Relaxed structures from a DFT study of these cases:
- solid Ga(C7H13N)Cl2H (C7H13N has SMILES C1CN2CCC1CC2); molecular crystal, 4 formula units per primitive cell
- gaseous Ga(C7H13N)Cl2H (C7H13N has SMILES C1CN2CCC1CC2); 4 formula units per primitive cell

They can include metastable forms, forms that only their symmetry keeps from distorting, and reference structures, such as a clean host or a free molecule. Many lattices were held, and may come from another functional.

The crystal (Ga(C7H13N)Cl2H), relaxed in rev-vdW-DF2 with the lattice free:
{"group": "Pbcm", "cell": {"a": 5.857, "b": 15.809, "c": 10.725}, "sites": [["C", "4d", 0.0216, 0.1549, 0.25], ["C", "4d", 0.023, 0.5584, 0.25], ["C", "4d", 0.2079, 0.7016, 0.25], ["C", "8e", 0.342, 0.6756, 0.1333], ["C", "8e", 0.3806, 0.5789, 0.1357], ["Cl", "8e", 0.1555, 0.1311, 0.5832], ["Ga", "4d", 0.3425, 0.0864, 0.75], ["H", "4d", 0.1779, 0.7297, 0.75], ["H", "4d", 0.3945, 0.5992, 0.75], ["H", "8e", 0.0477, 0.027, 0.1668], ["H", "8e", 0.1205, 0.1733, 0.167], ["H", "8e", 0.2448, 0.6926, 0.0492], ["H", "8e", 0.3019, 0.5476, 0.0546], ["H", "8e", 0.4367, 0.0625, 0.1368], ["H", "8e", 0.4934, 0.2093, 0.1287], ["N", "4d", 0.2747, 0.5404, 0.25]]}

A free molecule (7 C, 2 Cl, 1 Ga, 14 H and 1 N atoms), relaxed in rev-vdW-DF2:
25
pbc="F F F"
H -0.919 -2.558 0.208
H -2.236 -1.452 0.637
H -1.472 1.097 -2.016
H -2.562 0.703 -0.674
H 0.639 -1.994 -1.717
H 0.412 -0.492 -2.631
H -1.788 -1.382 -1.827
H -0.79 -0.282 2.064
H 0.533 -1.388 1.636
H -1.098 1.754 0.825
H -0.003 2.15 -0.516
H 2.009 -0.854 -0.183
H 1.781 0.649 -1.097
H 0.725 1.912 2.964
Cl 3.082 -0.213 2.401
Cl 2.617 2.86 0.532
C -1.201 -1.495 0.263
C -1.521 0.62 -1.024
C 0.332 -0.94 -1.628
C -1.117 -0.857 -1.13
C -0.248 -0.736 1.22
C -0.561 1.333 -0.038
C 1.252 -0.194 -0.63
N 0.453 0.374 0.502
Ga 1.679 1.384 1.858

A free molecule (7 C, 2 Cl, 1 Ga, 14 H and 1 N atoms), relaxed in rev-vdW-DF2:
25
pbc="F F F"
H -1.49 -2.32 0.504
H -2.44 -0.824 0.57
H -0.813 0.858 -2.339
H -2.264 0.897 -1.322
H 0.54 -2.376 -1.06
H 0.651 -1.24 -2.416
H -1.736 -1.472 -1.807
H -0.816 -0.055 2.103
H 0.313 -1.361 1.673
H -1.083 1.767 0.526
H 0.214 2.131 -0.629
H 2.064 -0.948 0.041
H 1.804 0.364 -1.127
H 2.582 0.251 2.504
Cl 2.796 2.693 0.414
Cl 0.29 2.459 3.024
C -1.442 -1.232 0.339
C -1.206 0.592 -1.344
C 0.39 -1.323 -1.35
C -1.075 -0.922 -1.12
C -0.371 -0.603 1.26
C -0.421 1.326 -0.232
C 1.292 -0.389 -0.511
N 0.474 0.366 0.492
Ga 1.749 1.361 1.807
